Relaxed point defects in CuBC4N4 (P-43m)

Each is one defect in a periodic cell, named by the atoms that it adds and removes. Nearby atoms may have rearranged, and its site needn't be the most stable one. Unless it was free, the lattice is the bulk crystal's, which may come from another functional.

One interstitial F atom (B8C32Cu8FN32, charge -1), loosely relaxed in r2SCAN:
81
Lattice="10.7706 0 0 0 10.7706 0 0 0 10.7706" pbc="T T T"
Cu 5.372 0.011 0.021
Cu 10.676 0.075 0.028
Cu 5.293 5.402 0.01
N 6.685 0.99 1.014
N 4.403 9.405 0.96
N 9.687 4.237 1.114
N 1.141 6.415 1.13
N 6.466 6.497 1.095
N 9.576 9.656 1.076
N 0.88 1.228 1.235
N 4.14 4.417 1.199
F 3.952 1.339 1.338
C 7.275 1.696 1.717
C 3.703 8.821 1.674
C 1.657 1.842 1.839
C 9.018 3.569 1.781
C 3.512 3.661 1.816
C 1.818 7.084 1.788
C 7.107 7.172 1.785
C 8.91 9.009 1.77
B 2.759 8.02 2.643
B 8.097 2.639 2.666
B 2.61 2.738 2.724
B 7.994 8.112 2.695
C 1.863 8.988 3.516
C 9.015 1.75 3.598
C 7.146 3.537 3.559
C 3.638 7.118 3.597
C 8.907 7.223 3.63
C 7.065 9.035 3.58
C 3.51 1.839 3.657
C 1.694 3.683 3.66
N 6.488 4.212 4.233
N 1.189 9.655 4.18
N 6.385 9.711 4.23
N 9.681 1.078 4.265
N 1.031 4.362 4.326
N 4.306 6.47 4.285
N 9.585 6.567 4.301
N 4.137 1.219 4.41
Cu 0.078 10.726 5.307
Cu 5.299 0.03 5.384
Cu 5.414 5.34 5.378
Cu 10.678 5.483 5.455
N 9.748 9.578 6.427
N 1.133 1.074 6.464
N 6.476 1.13 6.456
N 4.296 4.253 6.492
N 9.573 4.352 6.541
N 6.571 6.418 6.475
N 4.229 9.669 6.501
N 1.037 6.573 6.558
C 1.807 1.747 7.122
C 7.115 1.814 7.137
C 3.621 3.569 7.136
C 7.258 7.084 7.128
C 9.087 8.906 7.101
C 8.9 3.673 7.196
C 1.703 7.243 7.227
C 3.547 9.033 7.188
B 2.747 2.62 8.044
B 8.184 7.995 8.028
B 7.99 2.732 8.081
B 2.633 8.152 8.128
C 3.706 1.663 8.84
C 9.097 7.079 8.943
C 7.28 8.913 8.94
C 8.912 1.82 8.982
C 1.864 3.499 9.018
C 7.05 3.606 9.002
C 3.545 7.226 9.024
C 1.745 9.086 9.044
N 4.411 0.953 9.421
N 9.586 1.138 9.631
N 9.758 6.402 9.612
N 6.607 9.583 9.605
N 1.196 4.164 9.691
N 6.368 4.26 9.672
N 4.229 6.54 9.658
N 1.078 9.765 9.706
Cu 0.079 5.289 10.768

One interstitial F atom (B8C32Cu8FN32, charge +1), loosely relaxed in r2SCAN:
81
Lattice="10.7706 0 0 0 10.7706 0 0 0 10.7706" pbc="T T T"
Cu 5.283 5.443 0.038
Cu 10.719 0.147 0.217
F 3.084 1.169 0.931
N 6.51 1.115 1.025
N 9.739 4.211 1.033
N 4.403 9.507 0.953
N 1.179 6.421 1.055
N 6.46 6.543 1.106
N 4.164 4.371 1.182
N 9.55 9.659 1.183
N 0.838 1.307 1.345
C 1.978 1.674 1.614
C 3.707 8.894 1.646
C 7.183 1.773 1.698
C 9.05 3.559 1.696
C 1.837 7.113 1.71
C 7.109 7.174 1.827
C 3.513 3.705 1.873
C 8.898 8.986 1.86
B 8.115 2.669 2.606
B 2.752 8.057 2.591
B 2.621 2.721 2.724
B 7.997 8.068 2.784
C 8.987 1.737 3.537
C 7.209 3.601 3.5
C 3.664 7.172 3.529
C 1.84 8.997 3.483
C 1.61 3.557 3.583
C 3.53 1.845 3.67
C 8.931 7.162 3.686
C 7.062 8.982 3.676
N 1.158 9.653 4.15
N 9.638 1.066 4.219
N 6.557 4.288 4.164
N 4.347 6.526 4.204
N 4.189 1.16 4.333
N 0.987 4.239 4.283
N 9.633 6.52 4.346
N 6.393 9.67 4.324
Cu 5.476 5.399 5.29
Cu 0.035 10.746 5.287
Cu 5.287 0.034 5.437
Cu 0 5.394 5.475
N 1.147 1.106 6.382
N 4.336 4.282 6.368
N 6.581 6.483 6.435
N 9.745 9.599 6.42
N 6.459 1.107 6.537
N 9.635 4.293 6.602
N 1.026 6.579 6.617
N 4.147 9.743 6.592
C 1.84 1.767 7.032
C 3.665 3.599 7.017
C 7.261 7.126 7.116
C 9.095 8.925 7.101
C 7.109 1.796 7.201
C 8.934 3.633 7.243
C 1.63 7.288 7.307
C 3.463 9.108 7.277
B 2.79 2.654 7.93
B 8.189 8.019 8.027
B 7.993 2.725 8.13
B 2.546 8.215 8.211
C 3.753 1.704 8.751
C 1.895 3.525 8.901
C 9.104 7.089 8.917
C 7.277 8.935 8.939
C 7.055 3.639 9.019
C 8.895 1.821 9.065
C 3.484 7.28 9.08
C 1.704 9.16 9.184
N 4.448 1.016 9.368
N 1.226 4.179 9.584
N 9.774 6.413 9.576
N 6.612 9.616 9.597
N 6.38 4.306 9.682
N 4.172 6.595 9.711
N 9.55 1.16 9.751
N 1.131 9.856 9.911
Cu 0.103 5.284 10.682
Cu 5.439 10.743 10.659

One interstitial F atom (B8C32Cu8FN32, atomic moments summing to 1 μB), loosely relaxed in r2SCAN:
81
Lattice="10.7706 0 0 0 10.7706 0 0 0 10.7706" pbc="T T T"
Cu 10.692 0.014 0.009
Cu 5.334 5.407 0.007
Cu 5.271 0.103 0.105
N 6.812 1.004 1.018
N 4.371 9.318 1.005
N 0.998 1.16 1.15
F 4.196 1.157 1.145
N 9.707 4.257 1.053
N 1.119 6.413 1.064
N 6.46 6.511 1.13
N 9.604 9.663 1.129
N 4.196 4.352 1.153
C 7.358 1.726 1.736
C 3.652 8.77 1.725
C 1.707 1.806 1.798
C 3.548 3.644 1.801
C 9.078 3.602 1.771
C 1.777 7.045 1.776
C 7.121 7.177 1.811
C 8.94 9.002 1.81
B 2.646 2.707 2.7
B 8.187 2.679 2.688
B 2.699 7.948 2.685
B 8.028 8.093 2.727
C 3.548 1.809 3.637
C 9.077 1.76 3.611
C 1.736 3.624 3.616
C 7.243 3.576 3.586
C 3.621 7.067 3.614
C 8.947 7.181 3.63
C 1.801 8.903 3.574
C 7.115 9.003 3.642
N 1.12 9.554 4.249
N 9.704 1.04 4.266
N 4.197 1.162 4.344
N 1.069 4.295 4.284
N 6.601 4.257 4.269
N 4.34 6.447 4.277
N 9.624 6.508 4.286
N 6.443 9.674 4.307
Cu 5.329 0.013 5.4
Cu 5.494 5.377 5.385
Cu 10.739 5.396 5.392
Cu 0.005 10.659 5.374
N 1.118 1.039 6.44
N 6.463 1.133 6.495
N 4.341 4.267 6.46
N 9.613 4.296 6.494
N 1.06 6.523 6.505
N 6.514 6.531 6.53
N 9.629 9.64 6.528
N 4.224 9.666 6.504
C 1.777 1.757 7.064
C 3.621 3.603 7.076
C 7.123 1.812 7.163
C 8.94 3.638 7.168
C 1.719 7.193 7.181
C 7.114 7.231 7.232
C 3.546 9.007 7.174
C 8.931 9.045 7.235
B 2.697 2.676 7.957
B 8.028 2.728 8.084
B 2.632 8.105 8.095
B 8.009 8.151 8.154
C 3.651 1.716 8.776
C 1.796 3.567 8.905
C 8.946 1.812 8.988
C 7.112 3.634 9
C 3.549 7.188 9
C 1.72 9.021 9.005
C 8.928 7.233 9.055
C 7.092 9.074 9.071
N 4.368 0.994 9.322
N 9.61 1.132 9.65
N 1.114 4.243 9.553
N 6.439 4.297 9.672
N 4.23 6.522 9.658
N 9.627 6.527 9.651
N 1.052 9.693 9.673
N 6.42 9.739 9.734
Cu 0.003 5.367 10.665
